Relaxed structures from a DFT study of these cases:
- an O vacancy with added H and F near the interface of amorphous SiO2 on amorphous InGaZnO4 (model 2)
- an O vacancy near the interface of amorphous SiO2 on amorphous InGaZnO4 (model 2)

They can include metastable forms and reference structures, such as a clean host or a free molecule. Learned potentials proposed many of the starting structures, and made any amorphous part.

A periodic cell (FGa20HIn20O149Si35Zn20, charge +1, net moment 1 μB), relaxed in HSE06:
246
Lattice="11 0 0 0 11 0 0 0 26.7144" pbc="T T T"
In 8.353 5.699 0.042
In 10.99 9.04 0.045
O 6.952 1.411 0.126
O 3.531 9.055 0.116
Zn 9.009 1.146 0.188
O 7.224 3.905 0.529
Zn 10.713 3.507 0.602
O 6.726 6.871 0.724
Zn 5.861 0.093 0.885
O 6.803 9.435 0.896
O 9.741 10.55 0.969
Ga 2.542 10.527 1.076
Zn 2.675 7.572 1.206
O 9.776 7.85 1.315
O 9.505 2.393 1.745
Zn 2.346 2.581 1.703
O 3.973 6.267 1.706
O 4.226 0.032 1.772
O 1.463 9.179 1.792
O 0.991 4.081 2.015
O 1.628 0.865 2.125
O 9.057 5.331 2.051
In 8.51 9.229 2.237
Zn 10.726 6.54 2.305
Zn 10.556 0.75 2.401
In 7.904 3.434 2.573
In 5.741 6.668 2.572
O 1.496 6.839 2.946
O 3.489 3.344 2.997
In 2.855 5.274 3.184
O 6.606 2.038 3.387
O 7.463 7.654 3.442
Ga 4.549 10.279 3.448
O 8.927 10.807 3.523
O 6.76 5.086 3.632
Ga 1.632 8.602 3.612
O 3.528 8.775 3.726
In 0.088 3.624 3.812
Ga 8.497 5.998 3.78
O 6.338 10.198 3.772
Zn 4.804 2.407 4.003
Zn 1.905 0.81 4.193
O 0.165 1.65 4.229
Ga 7.367 0.662 4.372
O 9.158 4.053 4.367
O 4.439 6.272 4.422
O 10.067 6.723 4.389
O 3.838 0.638 4.476
O 0.91 10.011 4.601
Zn 10.091 0.123 5.123
O 1.546 4.654 5.099
Zn 6.867 8.696 5.102
Ga 5.749 5.174 5.304
Ga 3.708 7.727 5.45
O 1.782 7.802 5.549
O 8.593 1.324 5.635
O 4.595 3.668 5.622
O 5.007 9.02 5.993
Ga 2.782 3.638 6.143
In 0.263 6.363 6.056
O 6.634 6.736 6.148
O 8.261 9.572 6.139
O 6.123 0.972 6.245
O 2.394 1.826 6.318
In 8.998 3.219 6.358
O 7.075 4.25 6.385
Ga 1.078 9.492 6.45
In 4.263 0.085 6.493
O 10.99 10.988 6.907
O 3.929 6.7 7.049
Zn 6.083 2.734 7.122
O 9.572 5.313 7.062
Zn 7.804 0.369 7.258
Ga 7.767 5.805 7.295
O 2.664 9.917 7.28
Ga 0.894 1.494 7.386
O 10.819 2.976 7.398
Zn 5.539 7.754 7.487
O 10.853 8.347 7.458
Ga 9.031 8.842 7.592
O 2.764 4.12 7.916
O 7.998 2.253 8.147
O 1.046 6.135 8.198
Ga 2.936 5.947 8.361
O 8.216 7.375 8.359
Zn 10.907 4.563 8.48
O 4.435 0.562 8.617
O 8.316 10.099 8.815
Zn 3.345 2.508 8.892
O 5.345 3.145 8.888
O 1.675 1.484 9.077
O 7.256 5.199 9.071
O 5.369 8.641 9.124
In 3.548 9.675 9.148
Ga 0.62 7.83 9.23
O 2.538 7.784 9.62
Ga 8.679 2.697 9.771
Ga 5.671 4.711 9.799
O 4.146 5.751 9.817
Ga 8.717 6.195 9.825
In 5.626 1.413 10.143
O 9.578 4.385 10.129
O 0.441 9.591 10.062
Zn 9.736 10.544 10.073
O 9.98 1.474 10.199
O 10.282 7.115 10.279
In 7.001 8.953 10.306
Ga 0.712 1.855 10.535
O 3.813 2.349 10.89
H 3.374 0.539 11.146
O 7.425 2.183 11.081
F 1.046 3.634 11.058
O 3.341 10.555 11.148
O 7.782 7.04 11.204
Ga 3.636 7.057 11.168
O 6.052 10.661 11.222
O 8.653 9.682 11.586
O 5.658 4.56 11.737
In 1.4 9.958 11.829
Ga 3.734 3.868 11.868
Zn 10.453 4.686 11.931
O 5.216 7.855 11.973
O 1.009 1.042 12.127
O 3.097 5.611 12.288
In 9.56 7.902 12.294
O 2.631 8.225 12.324
In 7.476 0.293 12.551
Zn 6.995 3.35 12.642
In 6.602 6.388 12.809
O 10.734 6.296 12.853
In 4.29 9.546 12.954
Zn 1.376 7.06 13.287
O 0.283 8.996 13.441
O 6.16 1.886 13.513
O 2.99 3.341 13.474
O 8.117 4.711 13.457
O 10.4 3.488 13.604
O 8.947 0.697 13.822
In 1.122 2.231 13.777
O 8.096 7.548 13.871
O 2.442 10.416 13.856
O 5.662 10.525 14.136
In 3.406 5.131 14.391
O 5.288 6.193 14.481
Si 9.203 4.101 14.559
Si 1.123 9.856 14.586
Si 5.617 1.03 14.78
O 0.154 0.082 15.005
Si 9.514 10.995 15.127
O 2.108 6.542 15.155
O 4.153 1.482 15.291
O 8.94 9.505 15.315
O 8.325 3.032 15.398
Si 8.148 8.118 15.387
O 1.679 2.583 15.648
O 4.024 8.217 15.605
O 9.837 5.047 15.727
Si 5.309 7.228 15.765
O 6.589 8.166 15.855
O 1.453 8.961 15.878
O 6.608 1.184 16.056
Si 3.176 2.432 16.142
Si 2.525 7.794 16.13
O 3.904 3.987 16.21
O 9.182 0.793 16.479
Si 8.004 1.882 16.487
O 8.876 7.256 16.517
O 5.088 6.23 17.011
Si 9.401 5.848 17.078
Si 4.661 4.747 17.489
O 3.104 1.939 17.654
O 2.622 7.512 17.688
O 5.931 3.895 17.895
O 8.234 5.085 17.891
O 8.006 2.456 17.988
O 10.567 6.16 18.149
O 0.724 0.782 18.411
Si 7.421 3.85 18.529
O 3.632 4.838 18.694
Si 1.987 1.766 18.797
O 9.86 9.77 19.246
O 1.385 3.187 19.264
Si 2.59 7.913 19.26
O 3.01 9.446 19.501
Si 10.842 0.042 19.567
Si 10.852 6.545 19.709
O 1.121 7.534 19.771
O 2.88 1.078 19.958
O 7.394 3.882 20.131
O 3.629 7.026 20.096
Si 3.786 5.434 20.203
O 9.912 1.125 20.35
O 9.678 7.422 20.412
O 0.126 5.151 20.499
Si 2.554 10.611 20.54
Si 9.279 8.983 20.587
O 0.958 10.502 20.621
Si 1.242 3.983 20.667
O 5.254 5.211 20.746
O 7.69 9.041 20.942
O 2.641 4.709 21.063
Si 6.508 4.44 21.372
Si 9.381 0.578 21.788
O 0.949 2.855 21.779
O 9.811 9.968 21.817
O 7.763 0.525 21.881
O 3.184 10.512 21.991
O 5.906 3.228 22.244
O 7.349 5.484 22.23
Si 7.235 10 22.201
O 5.644 9.873 22.282
O 10.02 1.5 22.941
Si 4.413 10.61 23.007
Si 0.437 2.257 23.178
O 4.897 1.097 23.383
O 9.613 4.987 23.393
O 8.822 7.4 23.355
Si 8.259 5.882 23.498
Si 5.324 2.624 23.603
O 7.832 9.714 23.69
O 1.37 1.218 24.015
O 3.967 3.361 24.158
O 0.452 3.475 24.22
O 0.934 5.998 24.274
Si 8.868 8.66 24.368
O 3.922 9.905 24.36
Si 10.768 4.893 24.49
O 6.465 2.816 24.746
O 3.21 7.352 24.777
O 10.297 9.175 24.832
O 7.531 5.629 24.885
Si 2.058 6.375 25.372
Si 4.009 8.646 25.351
O 5.583 8.288 25.451
Si 1.205 1.277 25.639
Si 3.466 3.526 25.683
O 8.167 8.164 25.774
O 2.772 4.967 25.885
O 10.215 4.907 26.034
O 10.79 1.833 26.184
O 2.376 2.379 26.227
O 1.539 10.82 26.244
Si 6.35 2.874 26.361
Si 6.75 8.213 26.53
O 4.749 3.165 26.648
O 1.313 7.147 26.579
